Relaxed surfaces of GaMoO3 (C2/c)

Miller indices refer to the conventional cell with roughly a = 11.0 Å, b = 9.3 Å, c = 5.8 Å, beta = 113.5°. A slab's termination, or an adsorbate's site, needn't be the most stable one. Unless it was free, the lattice is the bulk crystal's, which may come from another functional.

A (100) slab with H added as an adsorbate (16 Ga, 1 H, 16 Mo and 48 O atoms, net moment 1 μB), relaxed in r2SCAN+U with the first 24 atoms held:
81
Lattice="9.061 0 0 0.1334 11.4598 0 0 0 23.658" pbc="T T F"
Ga 5.264 1.297 5.824
Ga 5.331 7.027 5.824
O 5.22 5.152 6.334
O 5.287 10.881 6.333
Ga 3.838 4.085 6.529
Ga 3.904 9.815 6.53
O 3.837 2.264 6.564
O 3.904 7.994 6.564
O 6.685 1.458 7.06
O 2.181 4.307 7.082
O 8.198 4.291 7.103
O 6.751 7.188 7.061
O 2.247 10.037 7.082
O 8.265 10.021 7.103
O 0.534 1.537 7.235
O 0.6 7.267 7.235
Mo 8.05 2.464 8.018
Mo 6.633 5.293 8.009
Mo 8.116 8.194 8.018
Mo 6.7 11.023 8.008
Mo 2.199 2.416 8.117
Mo 0.678 5.33 8.125
Mo 2.266 8.146 8.117
Mo 0.744 11.06 8.125
O 8.052 0.534 9.236
O 2.043 0.654 9.244
O 0.601 3.352 9.221
O 6.773 3.498 9.177
O 8.111 6.279 9.227
O 0.67 9.085 9.226
O 6.854 9.233 9.19
O 2.098 6.387 9.255
O 4.917 5.384 9.371
O 4.98 11.1 9.373
O 3.901 2.559 9.477
O 3.969 8.277 9.455
Ga 3.652 0.813 10.081
Ga 5.178 3.689 10.088
Ga 3.71 6.542 10.084
Ga 5.243 9.401 10.071
Ga 8.136 0.483 11.082
Ga 0.553 3.321 11.074
Ga 8.176 6.245 11.063
Ga 0.645 9.064 11.08
O 8.347 4.496 11.668
O 0.308 1.621 11.797
O 0.323 7.371 11.806
O 8.496 10.226 11.782
O 6.524 0.659 11.897
O 3.573 0.779 11.927
O 5.234 3.702 11.926
O 3.622 6.511 11.932
O 6.548 6.519 11.887
O 5.289 9.309 11.91
O 2.123 3.559 11.972
O 2.213 9.216 11.984
Mo 3.681 10.3 13.04
Mo 5.179 1.74 13.086
Mo 2.115 1.782 13.096
Mo 3.604 4.571 13.054
Mo 6.731 4.723 13.084
Mo 5.207 7.391 13.126
Mo 2.063 7.46 13.109
Mo 6.699 10.396 13.075
H 1.135 5.069 13.657
O 1.928 5.486 14.04
O 3.756 8.383 13.956
O 5.18 11.343 14.04
O 3.63 2.762 14.052
O 6.694 2.84 14.074
O 5.117 5.697 14.059
O 6.646 8.483 14.148
O 2.241 11.344 14.134
O 8.384 4.923 14.551
Ga 8.329 8.65 14.613
Ga 0.456 0.094 14.656
Ga 8.311 3.139 14.737
O 0.532 1.915 14.818
O 0.76 7.789 14.8
O 8.236 10.52 14.763
Ga 0.702 5.928 15.849

A (100) slab with H added as an adsorbate (16 Ga, 1 H, 16 Mo and 48 O atoms, net moment 1 μB), relaxed in r2SCAN+U with the first 24 atoms held:
81
Lattice="9.061 0 0 0.1334 11.4598 0 0 0 23.658" pbc="T T F"
Ga 5.264 1.297 5.824
Ga 5.331 7.027 5.824
O 5.22 5.152 6.334
O 5.287 10.881 6.333
Ga 3.838 4.085 6.529
Ga 3.904 9.815 6.53
O 3.837 2.264 6.564
O 3.904 7.994 6.564
O 6.685 1.458 7.06
O 2.181 4.307 7.082
O 8.198 4.291 7.103
O 6.751 7.188 7.061
O 2.247 10.037 7.082
O 8.265 10.021 7.103
O 0.534 1.537 7.235
O 0.6 7.267 7.235
Mo 8.05 2.464 8.018
Mo 6.633 5.293 8.009
Mo 8.116 8.194 8.018
Mo 6.7 11.023 8.008
Mo 2.199 2.416 8.117
Mo 0.678 5.33 8.125
Mo 2.266 8.146 8.117
Mo 0.744 11.06 8.125
O 8.036 0.539 9.231
O 2.061 0.645 9.228
O 0.604 3.366 9.211
O 6.785 3.498 9.186
O 8.099 6.265 9.235
O 2.135 6.374 9.234
O 0.662 9.092 9.212
O 6.848 9.23 9.186
O 4.961 5.386 9.432
O 5.012 11.132 9.406
O 3.912 2.566 9.469
O 3.98 8.29 9.459
Ga 3.65 0.828 10.087
Ga 5.196 3.673 10.115
Ga 3.73 6.553 10.089
Ga 5.246 9.421 10.086
Ga 8.132 0.509 11.066
Ga 0.601 3.362 11.069
Ga 8.174 6.205 11.073
Ga 0.618 9.071 11.068
O 0.36 1.617 11.684
O 8.409 4.493 11.742
O 0.386 7.336 11.695
O 8.444 10.238 11.729
O 3.572 0.793 11.942
O 2.186 3.559 11.937
O 3.72 6.546 11.947
O 2.219 9.276 11.909
O 5.309 9.399 11.926
O 6.546 0.758 11.976
O 5.278 3.568 11.957
O 6.589 6.392 12.002
Mo 2.11 7.499 13.03
Mo 3.642 10.305 13.031
Mo 5.147 1.645 13.146
Mo 2.016 1.8 13.075
Mo 3.643 4.604 13.051
Mo 5.328 7.454 13.145
Mo 6.802 10.37 13.12
Mo 6.756 4.602 13.182
H 7.599 2.21 13.799
O 3.771 8.379 13.916
O 3.726 2.69 13.969
O 5.182 11.388 14.041
O 6.766 2.622 14.108
O 2.144 5.637 14.086
O 5.184 5.63 14.065
O 6.692 8.488 14.074
O 2.162 11.352 14.084
O 0.339 1.988 14.513
Ga 0.473 5.882 14.618
O 0.507 7.714 14.568
Ga 0.373 0.187 14.656
O 8.128 4.865 14.803
O 8.207 10.529 14.772
Ga 8.132 8.659 15.308
Ga 8.254 3.089 15.932

A (100) slab with H added as an adsorbate (16 Ga, 1 H, 16 Mo and 48 O atoms, net moment 1 μB), relaxed in r2SCAN+U with the first 24 atoms held:
81
Lattice="9.061 0 0 0.1334 11.4598 0 0 0 23.658" pbc="T T F"
Ga 5.264 1.297 5.824
Ga 5.331 7.027 5.824
O 5.22 5.152 6.334
O 5.287 10.881 6.333
Ga 3.838 4.085 6.529
Ga 3.904 9.815 6.53
O 3.837 2.264 6.564
O 3.904 7.994 6.564
O 6.685 1.458 7.06
O 2.181 4.307 7.082
O 8.198 4.291 7.103
O 6.751 7.188 7.061
O 2.247 10.037 7.082
O 8.265 10.021 7.103
O 0.534 1.537 7.235
O 0.6 7.267 7.235
Mo 8.05 2.464 8.018
Mo 6.633 5.293 8.009
Mo 8.116 8.194 8.018
Mo 6.7 11.023 8.008
Mo 2.199 2.416 8.117
Mo 0.678 5.33 8.125
Mo 2.266 8.146 8.117
Mo 0.744 11.06 8.125
O 8.032 0.532 9.237
O 2.072 0.643 9.232
O 0.592 3.364 9.212
O 6.784 3.498 9.186
O 8.098 6.27 9.238
O 2.141 6.367 9.211
O 0.672 9.098 9.21
O 6.853 9.228 9.188
O 4.96 5.4 9.407
O 5.037 11.116 9.445
O 3.917 2.56 9.457
O 3.985 8.3 9.468
Ga 3.666 0.822 10.087
Ga 5.184 3.687 10.086
Ga 3.727 6.558 10.067
Ga 5.269 9.402 10.127
Ga 8.107 0.46 11.075
Ga 0.533 3.343 11.068
Ga 8.193 6.254 11.078
Ga 0.664 9.088 11.071
O 0.467 7.328 11.648
O 0.311 1.605 11.69
O 8.36 4.514 11.731
O 8.466 10.209 11.747
O 3.657 0.815 11.945
O 2.145 3.538 11.89
O 5.246 3.67 11.925
O 3.661 6.506 11.915
O 2.258 9.297 11.926
O 6.531 0.649 12.016
O 6.642 6.535 12.037
O 5.341 9.29 11.974
Mo 2.038 1.767 13.02
Mo 3.561 4.569 13.012
Mo 2.1 7.526 13.05
Mo 5.265 1.731 13.144
Mo 6.729 4.662 13.125
Mo 3.698 10.342 13.051
Mo 5.174 7.384 13.166
Mo 6.807 10.331 13.213
O 3.698 2.648 13.908
O 2.069 5.612 14.041
O 5.081 5.665 14.039
O 3.761 8.435 14.006
O 6.621 2.77 14.073
O 2.211 11.376 14.092
O 5.244 11.365 14.077
O 6.485 8.511 14.419
O 0.485 7.754 14.501
Ga 0.405 0.162 14.622
O 0.437 1.994 14.559
Ga 0.422 5.955 14.626
O 8.133 4.825 14.767
O 8.212 10.581 14.801
H 5.876 8.789 15.121
Ga 8.071 2.954 15.297
Ga 8.417 8.747 15.828

A (100) slab with H added as an adsorbate (16 Ga, 1 H, 16 Mo and 48 O atoms, net moment 1 μB), relaxed in r2SCAN+U with the first 24 atoms held:
81
Lattice="9.061 0 0 0.1334 11.4598 0 0 0 23.658" pbc="T T F"
Ga 5.264 1.297 5.824
Ga 5.331 7.027 5.824
O 5.22 5.152 6.334
O 5.287 10.881 6.333
Ga 3.838 4.085 6.529
Ga 3.904 9.815 6.53
O 3.837 2.264 6.564
O 3.904 7.994 6.564
O 6.685 1.458 7.06
O 2.181 4.307 7.082
O 8.198 4.291 7.103
O 6.751 7.188 7.061
O 2.247 10.037 7.082
O 8.265 10.021 7.103
O 0.534 1.537 7.235
O 0.6 7.267 7.235
Mo 8.05 2.464 8.018
Mo 6.633 5.293 8.009
Mo 8.116 8.194 8.018
Mo 6.7 11.023 8.008
Mo 2.199 2.416 8.117
Mo 0.678 5.33 8.125
Mo 2.266 8.146 8.117
Mo 0.744 11.06 8.125
O 8.028 0.536 9.241
O 2.069 0.644 9.238
O 0.6 3.359 9.213
O 6.782 3.498 9.188
O 8.099 6.264 9.225
O 2.135 6.376 9.224
O 0.664 9.097 9.208
O 6.849 9.231 9.185
O 4.944 5.395 9.413
O 5.03 11.134 9.427
O 3.912 2.566 9.467
O 3.976 8.295 9.469
Ga 3.661 0.831 10.095
Ga 5.184 3.691 10.093
Ga 3.718 6.557 10.104
Ga 5.255 9.414 10.096
Ga 8.098 0.486 11.077
Ga 0.573 3.334 11.074
Ga 8.165 6.199 11.064
Ga 0.621 9.047 11.06
O 0.336 1.585 11.69
O 8.388 4.482 11.727
O 0.389 7.318 11.666
O 8.437 10.207 11.725
O 2.168 3.513 11.927
O 5.26 3.61 11.944
O 3.677 6.514 11.948
O 2.222 9.268 11.898
O 5.323 9.381 11.936
O 3.671 0.811 11.962
O 6.561 6.389 11.951
O 6.535 0.679 12.05
Mo 2.037 1.754 13.047
Mo 3.629 10.269 13.006
Mo 5.264 1.793 13.121
Mo 3.594 4.594 13.053
Mo 2.073 7.483 13.054
Mo 6.741 4.643 13.164
Mo 5.329 7.458 13.152
Mo 6.866 10.27 13.159
O 3.703 2.629 13.948
O 3.74 8.384 13.924
O 6.612 2.749 14.11
O 2.081 5.601 14.073
O 5.153 5.606 14.052
O 6.676 8.427 14.084
O 2.191 11.323 14.09
O 5.208 11.322 14.178
O 0.478 7.725 14.531
Ga 0.377 0.091 14.619
O 0.423 1.925 14.573
Ga 0.441 5.934 14.701
O 8.172 4.768 14.796
O 8.156 10.552 14.814
H 5.102 11.324 15.135
Ga 8.089 2.919 15.326
Ga 8.087 8.554 15.694

A (100) slab with H added as an adsorbate (16 Ga, 1 H, 16 Mo and 48 O atoms, net moment 1 μB), relaxed in r2SCAN+U with the first 24 atoms held:
81
Lattice="9.061 0 0 0.1334 11.4598 0 0 0 23.658" pbc="T T F"
Ga 5.264 1.297 5.824
Ga 5.331 7.027 5.824
O 5.22 5.152 6.334
O 5.287 10.881 6.333
Ga 3.838 4.085 6.529
Ga 3.904 9.815 6.53
O 3.837 2.264 6.564
O 3.904 7.994 6.564
O 6.685 1.458 7.06
O 2.181 4.307 7.082
O 8.198 4.291 7.103
O 6.751 7.188 7.061
O 2.247 10.037 7.082
O 8.265 10.021 7.103
O 0.534 1.537 7.235
O 0.6 7.267 7.235
Mo 8.05 2.464 8.018
Mo 6.633 5.293 8.009
Mo 8.116 8.194 8.018
Mo 6.7 11.023 8.008
Mo 2.199 2.416 8.117
Mo 0.678 5.33 8.125
Mo 2.266 8.146 8.117
Mo 0.744 11.06 8.125
O 8.044 0.549 9.23
O 0.601 3.354 9.222
O 6.792 3.505 9.192
O 8.12 6.265 9.238
O 2.105 6.386 9.247
O 0.667 9.082 9.225
O 6.839 9.228 9.173
O 2.029 0.657 9.257
O 3.908 2.542 9.448
O 4.912 5.363 9.369
O 4.983 11.109 9.369
O 3.976 8.28 9.464
Ga 3.644 0.809 10.079
Ga 5.178 3.665 10.068
Ga 3.718 6.539 10.069
Ga 5.244 9.414 10.084
Ga 8.114 0.517 11.068
Ga 0.583 3.339 11.077
Ga 8.205 6.22 11.082
Ga 0.626 9.067 11.085
O 8.393 10.221 11.666
O 0.251 1.65 11.812
O 8.44 4.505 11.788
O 0.356 7.367 11.818
O 3.561 0.787 11.928
O 6.481 0.789 11.891
O 5.233 3.572 11.908
O 6.591 6.38 11.9
O 3.64 6.497 11.915
O 2.219 9.26 11.943
O 5.298 9.422 11.92
O 2.156 3.501 11.957
Mo 3.619 4.564 13.028
Mo 2.021 1.712 13.091
Mo 5.13 1.654 13.13
Mo 6.641 4.656 13.071
Mo 2.191 7.507 13.079
Mo 5.232 7.46 13.071
Mo 3.646 10.305 13.081
Mo 6.769 10.445 13.06
O 3.694 2.664 13.961
O 5.124 5.606 14.031
O 2.2 5.608 14.142
O 3.694 8.476 14.056
O 6.738 8.565 14.061
O 2.168 11.323 14.089
O 5.192 11.425 14.064
O 6.563 2.748 14.165
Ga 8.24 2.887 14.632
Ga 0.546 5.805 14.645
O 8.418 10.612 14.63
Ga 8.366 8.814 14.679
O 0.617 1.932 14.823
O 8.212 4.745 14.776
O 0.602 7.628 14.832
Ga 0.737 0.056 15.33
H 0.998 11.281 16.84

A (100) slab with H added as an adsorbate (16 Ga, 1 H, 16 Mo and 48 O atoms, net moment 3 μB), relaxed in r2SCAN+U with the first 24 atoms held:
81
Lattice="9.061 0 0 0.1334 11.4598 0 0 0 23.658" pbc="T T F"
Ga 5.264 1.297 5.824
Ga 5.331 7.027 5.824
O 5.22 5.152 6.334
O 5.287 10.881 6.333
Ga 3.838 4.085 6.529
Ga 3.904 9.815 6.53
O 3.837 2.264 6.564
O 3.904 7.994 6.564
O 6.685 1.458 7.06
O 2.181 4.307 7.082
O 8.198 4.291 7.103
O 6.751 7.188 7.061
O 2.247 10.037 7.082
O 8.265 10.021 7.103
O 0.534 1.537 7.235
O 0.6 7.267 7.235
Mo 8.05 2.464 8.018
Mo 6.633 5.293 8.009
Mo 8.116 8.194 8.018
Mo 6.7 11.023 8.008
Mo 2.199 2.416 8.117
Mo 0.678 5.33 8.125
Mo 2.266 8.146 8.117
Mo 0.744 11.06 8.125
O 8.061 0.545 9.244
O 2.033 0.655 9.241
O 0.601 3.351 9.228
O 6.782 3.502 9.186
O 8.118 6.259 9.24
O 2.107 6.384 9.245
O 0.665 9.075 9.218
O 6.839 9.23 9.173
O 4.914 5.379 9.357
O 4.996 11.123 9.394
O 3.895 2.555 9.464
O 3.979 8.287 9.464
Ga 3.634 0.814 10.081
Ga 5.173 3.684 10.066
Ga 3.719 6.547 10.072
Ga 5.248 9.418 10.094
Ga 8.178 0.469 11.086
Ga 0.575 3.334 11.074
Ga 8.197 6.201 11.083
Ga 0.639 9.025 11.077
O 8.455 10.19 11.706
O 0.37 1.614 11.812
O 8.409 4.474 11.78
O 0.374 7.323 11.808
O 6.597 0.747 11.941
O 3.504 0.786 11.925
O 5.196 3.66 11.903
O 6.599 6.406 11.917
O 3.636 6.475 11.919
O 2.238 9.217 11.916
O 5.302 9.407 11.931
O 2.127 3.471 11.99
Mo 5.132 1.705 13.049
Mo 3.575 4.564 13.046
Mo 6.622 4.683 13.085
Mo 2.189 7.493 13.084
Mo 5.215 7.458 13.092
Mo 3.658 10.293 13.056
Mo 6.757 10.449 13.093
Mo 2.02 1.686 13.151
O 3.448 2.633 13.981
O 5.082 5.598 14.046
O 2.097 11.387 13.991
O 5.169 11.355 14.034
O 3.672 8.478 14.066
O 6.677 8.554 14.139
O 6.537 2.792 14.16
O 2.184 5.607 14.18
Ga 8.212 2.894 14.626
Ga 0.529 5.816 14.667
Ga 8.32 8.794 14.694
O 8.415 10.592 14.696
O 0.576 1.906 14.812
O 8.205 4.747 14.791
O 0.585 7.636 14.832
Ga 0.703 0.045 15.347
H 1.151 11.267 16.824

A (100) slab with H added as an adsorbate (16 Ga, 1 H, 16 Mo and 48 O atoms, net moment 1 μB), relaxed in r2SCAN+U with the first 24 atoms held:
81
Lattice="9.061 0 0 0.1334 11.4598 0 0 0 23.658" pbc="T T F"
Ga 5.264 1.297 5.824
Ga 5.331 7.027 5.824
O 5.22 5.152 6.334
O 5.287 10.881 6.333
Ga 3.838 4.085 6.529
Ga 3.904 9.815 6.53
O 3.837 2.264 6.564
O 3.904 7.994 6.564
O 6.685 1.458 7.06
O 2.181 4.307 7.082
O 8.198 4.291 7.103
O 6.751 7.188 7.061
O 2.247 10.037 7.082
O 8.265 10.021 7.103
O 0.534 1.537 7.235
O 0.6 7.267 7.235
Mo 8.05 2.464 8.018
Mo 6.633 5.293 8.009
Mo 8.116 8.194 8.018
Mo 6.7 11.023 8.008
Mo 2.199 2.416 8.117
Mo 0.678 5.33 8.125
Mo 2.266 8.146 8.117
Mo 0.744 11.06 8.125
O 8.034 0.531 9.234
O 2.058 0.649 9.242
O 0.596 3.355 9.21
O 6.79 3.504 9.192
O 8.112 6.264 9.234
O 2.128 6.375 9.22
O 0.673 9.096 9.223
O 6.847 9.229 9.191
O 4.935 5.389 9.39
O 5.007 11.121 9.397
O 3.919 2.559 9.456
O 3.97 8.295 9.474
Ga 3.66 0.827 10.082
Ga 5.186 3.688 10.088
Ga 3.717 6.548 10.08
Ga 5.247 9.418 10.101
Ga 8.091 0.469 11.071
Ga 0.566 3.315 11.064
Ga 8.217 6.201 11.074
Ga 0.652 9.083 11.079
O 0.308 1.584 11.71
O 0.461 7.32 11.677
O 8.452 4.497 11.777
O 8.464 10.218 11.755
O 3.624 0.794 11.945
O 2.173 3.49 11.895
O 5.256 3.639 11.924
O 6.631 6.376 11.95
O 3.627 6.516 11.926
O 5.271 9.401 11.944
O 6.485 0.685 11.953
O 2.227 9.27 11.993
Mo 2.024 1.758 13.044
Mo 3.601 4.561 13.02
Mo 5.252 1.727 13.144
Mo 6.729 4.63 13.141
Mo 5.27 7.416 13.071
Mo 2.068 7.475 13.056
Mo 3.665 10.379 13.059
Mo 6.769 10.353 13.167
O 3.688 2.627 13.92
O 5.126 5.58 14.031
O 6.603 2.726 14.104
O 2.091 5.59 14.077
O 6.702 8.495 14.1
O 2.181 11.357 14.148
O 5.207 11.367 14.084
O 3.667 8.466 14.172
Ga 0.37 0.142 14.637
O 0.395 1.961 14.597
Ga 0.434 5.828 14.639
O 0.487 7.652 14.606
O 8.194 10.53 14.829
O 8.108 4.778 14.852
H 3.717 8.474 15.132
Ga 8.013 2.9 15.346
Ga 8.084 8.63 15.307

A (100) slab with H added as an adsorbate (16 Ga, 1 H, 16 Mo and 48 O atoms, net moment 1 μB), relaxed in r2SCAN+U with the first 24 atoms held:
81
Lattice="9.061 0 0 0.1334 11.4598 0 0 0 23.658" pbc="T T F"
Ga 5.264 1.297 5.824
Ga 5.331 7.027 5.824
O 5.22 5.152 6.334
O 5.287 10.881 6.333
Ga 3.838 4.085 6.529
Ga 3.904 9.815 6.53
O 3.837 2.264 6.564
O 3.904 7.994 6.564
O 6.685 1.458 7.06
O 2.181 4.307 7.082
O 8.198 4.291 7.103
O 6.751 7.188 7.061
O 2.247 10.037 7.082
O 8.265 10.021 7.103
O 0.534 1.537 7.235
O 0.6 7.267 7.235
Mo 8.05 2.464 8.018
Mo 6.633 5.293 8.009
Mo 8.116 8.194 8.018
Mo 6.7 11.023 8.008
Mo 2.199 2.416 8.117
Mo 0.678 5.33 8.125
Mo 2.266 8.146 8.117
Mo 0.744 11.06 8.125
O 8.045 0.537 9.246
O 2.045 0.653 9.244
O 0.6 3.356 9.231
O 6.777 3.497 9.188
O 8.101 6.259 9.227
O 2.131 6.377 9.228
O 0.661 9.092 9.203
O 6.861 9.236 9.191
O 4.932 5.392 9.391
O 3.984 8.286 9.449
O 5.003 11.114 9.383
O 3.906 2.559 9.47
Ga 3.654 0.814 10.068
Ga 5.173 3.695 10.085
Ga 3.719 6.556 10.102
Ga 5.253 9.407 10.078
Ga 8.136 0.501 11.088
Ga 0.572 3.347 11.091
Ga 8.159 6.201 11.065
Ga 0.624 9.041 11.052
O 0.39 7.31 11.667
O 0.319 1.63 11.793
O 8.357 4.48 11.752
O 8.508 10.228 11.761
O 3.605 0.771 11.921
O 5.212 3.656 11.935
O 6.533 6.447 11.903
O 3.685 6.545 11.945
O 2.241 9.247 11.865
O 5.329 9.39 11.914
O 6.594 0.658 12.037
O 2.154 3.549 11.966
Mo 2.079 7.49 13.04
Mo 3.638 10.26 12.975
Mo 2.122 1.781 13.082
Mo 5.166 1.778 13.058
Mo 3.581 4.622 13.106
Mo 6.632 4.712 13.123
Mo 5.32 7.499 13.143
Mo 6.872 10.312 13.129
O 3.736 8.392 13.927
O 3.631 2.756 14.06
O 2.076 5.643 14.13
O 5.126 5.684 14.095
O 6.689 8.443 14.074
O 2.24 11.314 14.108
O 5.188 11.297 14.136
O 6.609 2.825 14.153
O 0.49 7.816 14.528
Ga 0.43 0.01 14.594
Ga 8.283 2.997 14.652
O 0.573 1.888 14.759
O 8.225 4.817 14.784
Ga 0.465 6.042 14.769
O 8.124 10.632 14.814
H 5.094 11.297 15.094
Ga 8.025 8.582 15.653

A (100) slab (16 Ga, 16 Mo and 48 O atoms), relaxed in r2SCAN+U with the first 24 atoms held:
80
Lattice="9.061 0 0 0.1334 11.4598 0 0 0 23.658" pbc="T T F"
Ga 5.264 1.297 5.824
Ga 5.331 7.027 5.824
O 5.22 5.152 6.334
O 5.287 10.881 6.333
Ga 3.838 4.085 6.529
Ga 3.904 9.815 6.53
O 3.837 2.264 6.564
O 3.904 7.994 6.564
O 6.685 1.458 7.06
O 2.181 4.307 7.082
O 8.198 4.291 7.103
O 6.751 7.188 7.061
O 2.247 10.037 7.082
O 8.265 10.021 7.103
O 0.534 1.537 7.235
O 0.6 7.267 7.235
Mo 8.05 2.464 8.018
Mo 6.633 5.293 8.009
Mo 8.116 8.194 8.018
Mo 6.7 11.023 8.008
Mo 2.199 2.416 8.117
Mo 0.678 5.33 8.125
Mo 2.266 8.146 8.117
Mo 0.744 11.06 8.125
O 8.034 0.534 9.234
O 2.06 0.648 9.239
O 0.598 3.361 9.213
O 6.786 3.501 9.188
O 8.101 6.264 9.234
O 2.127 6.378 9.238
O 0.665 9.091 9.213
O 6.853 9.232 9.188
O 4.944 5.394 9.404
O 5.01 11.124 9.403
O 3.913 2.562 9.458
O 3.98 8.292 9.458
Ga 3.657 0.827 10.089
Ga 5.184 3.685 10.09
Ga 3.724 6.557 10.089
Ga 5.251 9.415 10.089
Ga 8.106 0.479 11.071
Ga 0.572 3.338 11.071
Ga 8.174 6.209 11.071
Ga 0.639 9.067 11.071
O 0.316 1.603 11.702
O 0.384 7.333 11.702
O 8.415 4.501 11.757
O 8.481 10.231 11.757
O 3.631 0.803 11.947
O 2.169 3.517 11.922
O 5.257 3.631 11.927
O 3.699 6.534 11.947
O 2.236 9.247 11.921
O 5.323 9.361 11.926
O 6.505 0.663 11.972
O 6.573 6.393 11.973
Mo 2.03 1.748 13.042
Mo 3.619 4.565 13.035
Mo 2.097 7.479 13.043
Mo 3.685 10.295 13.035
Mo 5.241 1.701 13.143
Mo 5.308 7.43 13.142
Mo 6.725 4.601 13.152
Mo 6.79 10.331 13.152
O 3.696 2.628 13.925
O 3.763 8.358 13.925
O 6.606 2.706 14.101
O 2.117 5.588 14.079
O 5.159 5.603 14.057
O 6.672 8.436 14.1
O 2.183 11.317 14.078
O 5.225 11.333 14.057
Ga 0.392 0.079 14.63
O 0.392 1.901 14.596
Ga 0.46 5.809 14.631
O 0.459 7.631 14.596
O 8.137 4.743 14.827
O 8.204 10.473 14.826
Ga 8.027 2.867 15.336
Ga 8.093 8.597 15.336
